Relaxed structures: In0.5625Al0.1875Ga0.25As/In0.4375Ga0.5625As0.4375Sb0.5625 on InAs(110)

Each layer is strained to the substrate's lattice, and an alloy is one quasirandom cell.

Bulk In0.5625Al0.1875Ga0.25As, strained in its (110) plane (3 Al, 16 As, 4 Ga and 9 In atoms), relaxed in r2SCAN+rVV10:
32
Lattice="8.6069 0 0 0 12.172 0 0 0 8.1878" pbc="T T T"
As 2.269 4.583 0.923
As 2.149 10.529 0.931
As 6.456 10.559 0.926
As 6.347 4.666 1.014
In 0.018 6.083 0.964
Ga 4.295 6.084 0.97
In 0.018 12.126 0.967
In 4.285 12.11 0.975
As 8.6 1.545 3.067
In 2.187 3.066 3.11
In 6.413 3.069 3.115
As 4.29 7.434 3.067
In 2.183 9.043 3.106
In 6.418 9.045 3.104
As 4.302 1.424 3.174
As 0.007 7.537 3.168
As 6.461 4.781 5.136
As 2.151 4.698 5.224
Al 0.012 6.115 5.168
Ga 4.296 6.098 5.166
As 2.259 10.641 5.213
As 6.349 10.669 5.215
In 0.018 12.131 5.169
Ga 4.283 12.131 5.173
As 4.201 1.565 7.065
Al 2.19 3.094 7.128
In 6.421 3.065 7.129
As 0.002 7.734 7.055
Al 2.178 9.073 7.131
Ga 6.422 9.084 7.13
As 0.109 1.688 7.163
As 4.299 7.628 7.162

A superlattice of the two layers (6 Al, 46 As, 26 Ga, 32 In and 18 Sb atoms), relaxed in r2SCAN:
128
Lattice="8.6069 0 0 0 12.172 0 0 0 33.6241" pbc="T T T"
In 0.015 0.028 0.916
As 6.366 4.518 0.933
As 2.139 10.602 0.937
As 2.227 4.49 0.969
Ga 4.274 5.934 1.026
In 0.009 5.964 1.054
As 6.474 10.657 1.102
In 4.293 12.126 1.098
As 8.605 1.528 3.081
In 6.416 3.032 3.121
As 4.296 7.372 3.072
In 2.181 9 3.056
In 2.181 3.019 3.178
As 0.004 7.495 3.199
In 6.421 9.004 3.157
As 4.299 1.42 3.278
As 6.461 4.759 5.135
Al 0.014 6.091 5.209
Ga 4.295 6.081 5.196
As 2.262 10.582 5.2
In 0.019 12.076 5.167
Ga 4.278 12.088 5.231
As 2.15 4.679 5.266
As 6.342 10.624 5.268
As 4.196 1.53 7.109
In 6.424 3.024 7.122
As 0.002 7.704 7.096
Al 2.174 9.044 7.147
As 0.11 1.637 7.174
Al 2.184 3.057 7.161
As 4.297 7.602 7.192
Ga 6.424 9.052 7.183
As 2.264 4.543 9.147
As 2.147 10.497 9.141
As 6.35 4.63 9.195
In 0.02 6.046 9.183
Ga 4.292 6.038 9.167
As 6.459 10.53 9.162
In 0.021 12.105 9.204
In 4.284 12.078 9.2
As 8.6 1.531 11.318
In 6.414 3.06 11.311
As 4.29 7.38 11.26
In 2.182 8.991 11.311
In 6.417 8.997 11.322
As 4.305 1.413 11.375
In 2.188 3.047 11.351
As 0.006 7.487 11.396
As 6.464 4.735 13.367
Al 0.015 6.072 13.403
Ga 4.296 6.083 13.379
As 2.255 10.622 13.392
As 6.342 10.65 13.402
In 0.017 12.078 13.401
Ga 4.269 12.11 13.355
As 2.146 4.653 13.499
As 4.185 1.515 15.247
In 6.46 2.915 15.286
As 0.027 7.737 15.256
As 4.286 7.728 15.287
Al 2.146 9.117 15.343
Ga 6.474 9.123 15.346
Al 2.141 2.998 15.382
As 0.117 1.508 15.495
As 6.595 10.658 17.303
In 4.284 12.028 17.306
As 2.101 4.403 17.418
In 4.153 6.065 17.357
In 0.118 6.177 17.404
As 2.039 10.581 17.362
Ga 0.063 12.131 17.45
Sb 6.472 4.563 17.488
Ga 2.042 3.015 19.479
In 6.574 9.188 19.501
As 0.152 1.383 19.579
Sb 4.177 1.474 19.572
As 0.058 7.605 19.631
In 6.582 2.886 19.683
Sb 4.274 7.616 19.664
In 2.061 9.301 19.698
Ga 0.042 6.188 21.634
Ga 4.148 0.036 21.744
Sb 2.082 4.519 21.704
Sb 6.482 10.929 21.692
Ga 0.127 0.182 21.79
Ga 4.259 6.051 21.776
Sb 6.519 4.641 21.852
As 2.097 10.836 21.871
Sb 4.291 1.631 23.817
Sb 0.129 7.679 23.794
Sb 4.163 7.706 23.849
As 0.042 1.529 23.917
Ga 6.608 2.966 23.884
In 6.481 9.264 23.923
Ga 2.106 9.37 23.87
Ga 2.023 3.042 23.95
Ga 0.056 0.059 26.002
Sb 6.486 4.458 26.018
In 4.145 5.964 26.043
As 2.03 10.7 25.962
As 6.618 10.796 26.047
In 4.298 12.082 26.012
As 2.069 4.36 26.051
In 0.111 6.106 26.103
Ga 2.031 3 28.112
As 0.149 1.399 28.164
In 6.585 9.219 28.156
Sb 4.167 1.491 28.283
In 6.579 2.887 28.3
As 0.052 7.621 28.259
Sb 4.286 7.633 28.28
In 2.058 9.321 28.259
Sb 2.086 4.559 30.283
Ga 0.043 6.223 30.269
Ga 4.147 0.023 30.429
Ga 0.127 0.204 30.379
Sb 6.513 4.681 30.439
Ga 4.259 6.069 30.393
Sb 6.483 10.929 30.37
As 2.097 10.809 30.492
As 0.023 1.676 32.425
Sb 0.11 7.666 32.45
Sb 4.293 1.642 32.491
Ga 2.072 3.113 32.534
Ga 6.547 3.094 32.541
Ga 2.154 9.297 32.482
Sb 4.181 7.581 32.552
In 6.434 9.211 32.557
